Relaxed structures: R3m BaTiO3(11-20) on I4/mmm Bi2O2Se(103)

3 cells of BaTiO3(11-20) on 2 of Bi2O2Se(103), with [1-10-1] along [010]; the film is strained by −0.6% and −2.9% in the plane and +1.8% along its normal. The learned potential PET-MAD placed the film on the substrate, for up to three pairs of terminations. DFT then relaxed up to 6 Å on each side of the interface, with the rest of the substrate held and the rest of the film rigid, and the same atoms of each slab alone.

The strained slab of R3m BaTiO3(11-20) alone (21 Ba, 63 O and 21 Ti atoms), relaxed in r2SCAN+rVV10:
105
Lattice="3.8845 0 0 0 16.8887 0 0 0 33.6" pbc="T T F"
O 3.674 0.004 7.003
O 3.674 5.633 7.003
O 3.674 11.263 7.003
Ba 1.731 1.386 8.076
O 1.731 4.017 8.147
Ba 1.731 7.015 8.076
O 1.732 9.647 8.147
Ba 1.731 12.645 8.076
O 1.732 15.276 8.148
Ti 3.673 4.418 8.246
Ti 3.674 10.048 8.246
Ti 3.674 15.677 8.246
O 3.674 2.664 9.586
O 3.674 8.293 9.586
O 3.674 13.923 9.586
O 3.673 5.539 9.67
O 3.674 11.168 9.67
O 3.674 16.798 9.67
O 1.733 1.316 11.036
Ti 3.669 1.487 11.03
O 1.732 6.946 11.036
Ti 3.672 7.117 11.03
O 1.733 12.575 11.036
Ti 3.67 12.746 11.03
Ba 1.729 4.2 11.074
Ba 1.73 9.83 11.074
Ba 1.729 15.459 11.074
O 3.676 2.735 12.43
O 3.675 8.365 12.43
O 3.675 13.994 12.43
O 3.675 5.543 12.531
O 3.676 11.173 12.531
O 3.676 16.802 12.531
Ba 1.726 1.403 13.918
O 1.742 4.122 13.919
Ti 3.655 4.3 13.918
Ba 1.726 7.032 13.918
O 1.742 9.752 13.919
Ti 3.655 9.93 13.918
Ba 1.726 12.662 13.918
O 1.742 15.381 13.919
Ti 3.655 15.559 13.918
O 3.674 5.516 15.329
O 3.674 11.145 15.329
O 3.674 16.775 15.329
O 3.676 2.702 15.389
O 3.676 8.332 15.389
O 3.676 13.961 15.389
O 1.742 1.307 16.797
Ti 3.655 1.486 16.795
Ba 1.726 4.217 16.796
O 1.742 6.937 16.797
Ti 3.655 7.115 16.795
Ba 1.726 9.847 16.796
O 1.742 12.566 16.797
Ti 3.655 12.745 16.795
Ba 1.726 15.476 16.796
O 3.674 2.701 18.207
O 3.674 8.331 18.207
O 3.674 13.96 18.207
O 3.676 5.517 18.266
O 3.676 11.146 18.266
O 3.676 16.776 18.266
Ba 1.726 1.403 19.673
O 1.742 4.122 19.674
Ti 3.655 4.3 19.673
Ba 1.726 7.032 19.673
O 1.742 9.752 19.674
Ti 3.655 9.93 19.673
Ba 1.726 12.662 19.673
O 1.742 15.381 19.674
Ti 3.655 15.559 19.673
O 3.676 2.702 21.144
O 3.674 5.516 21.084
O 3.676 8.332 21.144
O 3.674 11.145 21.084
O 3.676 13.961 21.144
O 3.674 16.775 21.084
Ba 1.728 4.19 22.512
Ba 1.728 9.82 22.512
Ba 1.728 15.45 22.512
O 1.734 1.302 22.556
Ti 3.663 1.477 22.567
O 1.734 6.931 22.556
Ti 3.663 7.106 22.567
O 1.734 12.561 22.556
Ti 3.663 12.736 22.567
O 3.675 5.53 23.934
O 3.675 11.16 23.934
O 3.675 16.789 23.934
O 3.673 2.653 24.003
O 3.673 8.283 24.003
O 3.673 13.912 24.003
Ti 3.672 4.41 25.353
Ti 3.672 10.04 25.353
Ti 3.672 15.669 25.353
Ba 1.73 1.382 25.532
O 1.732 4.004 25.463
Ba 1.73 7.011 25.532
O 1.732 9.634 25.463
Ba 1.73 12.641 25.532
O 1.732 15.263 25.463
O 3.673 5.617 26.606
O 3.673 11.247 26.606
O 3.673 16.876 26.606
